Relaxed structures from a DFT study of La on Zr's site in a stack of orthorhombic Hf0.5Zr0.5O2 between TiN(111) electrodes with 5.6 more O per nm²

They can include metastable forms and reference structures, such as a clean host or a free molecule. Learned potentials proposed many of the starting structures, and made any amorphous part.

A periodic cell (Hf36LaN60O162Ti80Zr35), relaxed in HSE06:
374
Lattice="15.1531 0 0 0 10.5307 0 -0.4786 1.3889 25.1728" pbc="T T T"
Ti 10.676 2.476 0.037
Ti 4.662 2.643 0.021
Ti 6.197 5.151 0.027
Ti 12.295 5.258 0.049
Ti 10.753 7.788 0.029
Ti 4.637 7.916 0.015
Ti 3.195 10.299 0.046
Ti 6.228 10.423 0.026
Ti 0.113 10.512 0.001
Ti 7.718 2.414 0.075
Ti 1.791 2.535 0.052
Ti 3.225 5.055 0.075
Ti 9.203 5.074 0.06
Ti 7.746 7.721 0.05
Ti 1.757 7.814 0.06
Ti 9.199 10.334 0.064
N 12.29 3.444 1.018
N 1.674 0.755 1.115
N 4.691 0.775 1.111
N 10.729 0.752 1.129
N 13.756 0.819 1.091
N 0.205 3.426 1.078
N 6.199 3.421 1.129
N 1.661 6.024 1.116
N 7.739 6.02 1.136
N 10.765 6.014 1.091
N 4.707 6.057 1.125
N 0.148 8.689 1.063
N 6.198 8.684 1.123
N 12.306 8.701 1.071
N 7.745 0.744 1.159
N 9.144 3.337 1.169
N 3.218 3.394 1.213
N 13.773 6.073 1.163
N 9.185 8.612 1.151
N 3.196 8.655 1.211
Ti 10.709 4.246 2.206
Ti 13.83 4.347 2.23
Ti 10.726 9.521 2.215
Ti 13.811 9.638 2.239
Ti 0.077 1.642 2.25
Ti 9.244 1.618 2.316
Ti 12.33 1.622 2.309
Ti 3.154 1.691 2.288
Ti 6.248 1.659 2.263
Ti 1.736 4.266 2.303
Ti 7.654 4.312 2.316
Ti 0.09 6.927 2.279
Ti 6.256 6.935 2.266
Ti 9.265 6.893 2.293
Ti 3.182 6.967 2.301
Ti 1.743 9.54 2.305
Ti 7.66 9.581 2.319
Ti 4.658 4.209 2.382
Ti 12.306 6.886 2.355
Ti 4.644 9.481 2.361
N 1.657 2.538 3.52
N 10.753 2.511 3.531
N 13.775 2.559 3.512
N 0.149 5.175 3.511
N 12.271 5.173 3.515
N 1.651 7.801 3.517
N 10.758 7.772 3.533
N 13.777 7.817 3.516
N 0.146 10.438 3.508
N 12.271 10.447 3.509
N 4.697 2.518 3.56
N 7.716 2.511 3.587
N 6.194 5.136 3.56
N 9.218 5.136 3.554
N 3.187 5.172 3.559
N 4.701 7.79 3.563
N 7.718 7.777 3.579
N 3.182 10.434 3.555
N 6.192 10.4 3.56
N 9.217 10.401 3.559
Ti 1.618 0.821 4.744
Ti 4.728 0.808 4.73
Ti 12.225 3.472 4.7
Ti 1.624 6.079 4.747
Ti 4.736 6.071 4.725
Ti 9.273 8.702 4.747
Ti 12.231 8.736 4.704
Ti 10.721 0.745 4.783
Ti 13.841 0.792 4.8
Ti 0.103 3.353 4.756
Ti 9.273 3.44 4.759
Ti 10.712 6.006 4.785
Ti 13.845 6.05 4.816
Ti 0.107 8.622 4.758
Ti 7.647 0.752 4.858
Ti 6.24 3.302 4.859
Ti 3.169 3.392 4.886
Ti 7.65 6.023 4.852
Ti 6.237 8.568 4.853
Ti 3.16 8.656 4.885
N 10.747 4.286 5.838
N 10.746 9.55 5.827
N 3.171 1.647 5.903
N 0.183 1.682 5.933
N 12.265 1.688 5.943
N 0.197 6.948 5.933
N 3.179 6.914 5.904
N 13.757 9.566 5.942
N 6.145 1.606 5.993
N 9.237 1.616 5.989
N 7.728 4.239 6.038
N 1.624 4.321 5.951
N 4.696 4.257 6.002
N 13.757 4.299 5.96
N 6.147 6.871 5.99
N 9.238 6.88 5.984
N 12.265 6.941 5.956
N 4.695 9.526 6.002
N 7.729 9.505 6.034
N 1.625 9.592 5.95
Ti 1.696 2.538 7.021
Ti 13.813 2.535 7.004
Ti 10.763 2.654 7.027
Ti 12.131 5.132 7.006
Ti 0.155 5.246 6.998
Ti 3.158 5.274 7.041
Ti 1.699 7.814 7.033
Ti 13.832 7.809 6.994
Ti 10.764 7.924 7.02
Ti 12.137 10.413 6.987
Ti 0.147 10.502 6.992
Ti 4.651 2.44 7.107
Ti 7.681 2.412 7.074
Ti 9.336 5.072 7.072
Ti 6.15 5.162 7.068
Ti 4.657 7.713 7.103
Ti 7.689 7.682 7.066
Ti 9.346 10.336 7.069
Ti 6.156 10.427 7.071
Ti 3.158 10.539 7.051
O 10.743 0.851 8.238
O 10.741 6.135 8.245
O 12.282 8.737 8.243
O 3.168 8.761 8.242
O 1.586 0.842 8.302
O 3.152 3.478 8.252
O 12.299 3.492 8.29
O 1.637 6.08 8.305
O 13.909 0.748 8.387
O -0.02 8.662 8.433
O 4.554 0.63 8.531
O 7.531 0.573 8.488
O 6.371 3.188 8.521
O 9.366 3.269 8.496
O -0.063 3.387 8.503
O 7.516 5.828 8.485
O 4.545 5.885 8.521
O 13.999 6.022 8.482
O 6.389 8.468 8.517
O 9.371 8.525 8.487
Hf 13.383 9.689 9.682
Hf 0.501 1.783 9.796
Hf 13.467 4.407 9.764
Hf 0.481 7.012 9.757
Hf 7.992 9.43 9.838
Hf 5.854 1.526 9.903
Hf 8.011 4.16 9.858
Hf 5.861 6.783 9.881
Hf 10.586 1.925 9.997
Hf 3.292 4.531 10.036
Hf 10.551 7.176 10.011
Hf 3.287 9.791 10.065
O 12.073 5.786 10.596
O 1.897 8.319 10.608
O 12.025 11.064 10.607
O 1.825 3.165 10.683
O 9.237 5.727 10.713
O 1.936 0.658 10.841
O 4.598 3.089 10.789
O 12.003 3.249 10.825
O 4.648 8.361 10.769
O 11.945 8.544 10.795
O 9.282 11.056 10.763
O 7.234 2.54 10.928
O 6.64 5.143 10.895
O 1.897 5.833 10.868
O 7.241 7.775 10.913
O 14.369 8.326 10.896
O 6.678 10.434 10.92
O 14.443 0.609 10.987
O 14.497 3.192 11.124
O 14.567 5.784 11.124
O 9.479 3.296 11.24
O 4.43 5.891 11.239
O 9.417 8.628 11.184
O 4.443 0.635 11.278
Zr 13.02 1.927 12.122
Zr 3.052 2.071 12.129
Zr 10.848 4.693 12.077
Zr 13.001 7.203 12.107
Zr 3.128 7.353 12.107
Zr 10.83 10.011 12.053
Zr 0.889 4.552 12.191
O 10.662 6.802 12.234
La 0.69 9.705 12.273
Zr 8.453 1.697 12.421
Zr 5.442 4.308 12.421
Zr 8.462 7.024 12.421
Zr 5.437 9.59 12.444
O 11.828 3.219 13.388
O 12.401 5.663 13.371
O 2.12 5.812 13.435
O 7.099 5.773 13.42
O 6.945 8.401 13.417
O 11.92 8.509 13.406
O 12.308 10.973 13.393
O 1.652 3.091 13.469
O 6.884 3.128 13.45
O 7.052 11.036 13.452
O 1.863 8.251 13.619
O 2.153 11.184 13.571
O 4.334 2.666 13.7
O 9.666 5.216 13.748
O 14.33 7.83 13.696
O 4.434 7.933 13.653
O 9.62 10.555 13.674
O 14.202 2.474 13.843
O -0.207 5.115 13.927
O 9.23 2.592 14.07
O 4.724 5.245 14.082
O 9.233 7.885 14.11
O 4.734 10.498 14.135
O 14.875 10.454 14.236
Hf 10.919 1.614 14.61
Hf 10.933 6.865 14.567
Hf 5.837 1.641 14.739
Hf 3.04 4.25 14.659
Hf 13.26 4.196 14.663
Hf 8.102 4.256 14.721
Hf 0.757 6.84 14.715
Hf 5.867 6.896 14.72
Hf 8.104 9.543 14.726
Hf 13.206 9.485 14.742
Hf 3.044 9.557 14.737
Hf 0.721 1.621 14.789
O 11.874 2.971 15.903
O 12.179 5.604 15.862
O 11.857 8.217 15.908
O 12.178 10.876 15.934
O 1.779 2.999 16.006
O 6.804 3.012 16.005
O 2.092 5.619 15.978
O 7.135 5.635 15.981
O 6.812 8.284 15.988
O 7.135 10.918 15.994
O 1.727 8.252 16.076
O 2.094 10.882 16.069
O 9.817 6.358 16.342
O 9.811 1.086 16.375
O 4.139 3.717 16.416
O 14.254 3.695 16.442
O -0.311 6.329 16.44
O 4.136 8.981 16.447
O 4.777 1.141 16.525
O 9.16 3.742 16.469
O 4.776 6.411 16.49
O 9.155 9.034 16.495
O 14.217 8.965 16.495
O -0.257 1.112 16.614
Zr 13.2 1.967 17.248
Zr 10.822 4.621 17.169
Zr 8.218 7.23 17.249
Zr 13.207 7.227 17.221
Zr 10.802 9.88 17.243
Zr 3.118 1.985 17.314
Zr 8.197 1.978 17.251
Zr 0.727 4.608 17.272
Zr 5.74 4.623 17.271
Zr 3.124 7.253 17.305
Zr 0.714 9.863 17.324
Zr 5.758 9.889 17.271
O 12.168 5.884 18.435
O 11.82 3.257 18.466
O 7.123 5.932 18.525
O 11.832 8.51 18.472
O 7.137 11.185 18.538
O 12.174 11.157 18.532
O 1.743 3.3 18.59
O 6.799 3.3 18.578
O 2.064 5.921 18.577
O 1.76 8.566 18.643
O 6.784 8.558 18.574
O 2.078 11.198 18.628
O 9.764 5.229 18.879
O 4.134 2.625 19.045
O 9.184 2.577 18.988
O 14.221 2.573 18.979
O -0.333 5.233 18.972
O 4.697 5.239 18.985
O 4.139 7.886 19.038
O 9.185 7.855 18.976
O 14.23 7.861 18.96
O 4.724 10.502 18.999
O 9.785 10.48 18.972
O -0.306 10.465 19.084
Hf 13.143 4.308 19.721
Hf 10.863 6.926 19.744
Hf 0.688 1.698 19.831
Hf 5.805 1.698 19.782
Hf 10.835 1.693 19.782
Hf 8.191 4.329 19.804
Hf 0.685 6.958 19.801
Hf 5.799 6.953 19.776
Hf 13.153 9.545 19.774
Hf 8.15 9.571 19.806
Hf 3.07 4.333 19.862
Hf 3.12 9.601 19.866
O 11.832 3.007 21.047
O 12.125 5.623 20.952
O 11.797 8.285 21.03
O 7.073 5.613 21.075
O 7.086 10.891 21.089
O 12.18 10.961 21.139
O 1.709 3.006 21.173
O 6.762 3.013 21.188
O 2.033 5.667 21.189
O 1.666 8.286 21.232
O 6.782 8.255 21.188
O 2.098 10.903 21.211
O 9.673 6.271 21.327
O 14.195 3.674 21.375
O 4.701 6.312 21.415
O -0.395 6.378 21.426
O 4.722 11.59 21.43
O 9.718 11.555 21.415
O 9.214 3.651 21.461
O 9.19 8.919 21.484
O 14.137 8.999 21.455
O -0.317 11.586 21.547
O 4.116 3.681 21.563
O 4.121 8.909 21.577
Zr 8.179 1.952 22.246
Zr 10.8 9.852 22.227
Zr 3.136 1.977 22.267
Zr 13.259 2.083 22.337
Zr 10.821 4.706 22.322
Zr 3.128 7.163 22.314
Zr 8.175 7.15 22.273
Zr 0.571 9.837 22.284
Zr 5.681 4.724 22.407
Zr 0.398 4.76 22.406
Zr 5.671 9.974 22.422
Zr 13.229 7.306 22.544
O 11.683 6.307 23.343
O 11.849 3.196 23.728
O 14.047 5.548 23.652
O 7.007 5.898 23.718
O 11.897 8.86 23.654
O -0.276 8.409 23.839
O 7.145 11.043 23.767
O -0.318 3.049 23.855
O 5.749 3.257 23.923
O 9.591 5.255 23.863
O 1.46 5.684 23.933
O 4.221 5.709 23.854
O 5.736 8.536 23.941
O 1.231 10.89 23.95
O 4.219 10.951 23.857
O 13.323 11.21 23.883
O 8.656 2.808 24.014
O 2.741 2.952 24.009
O 8.723 8.147 23.986
O 2.73 8.251 24.005
O 10.21 10.868 23.988
Ti 13.369 3.899 25.135
Ti -0.366 6.634 25.149
Ti 13.275 9.113 25.125
Ti 11.794 1.396 25.162
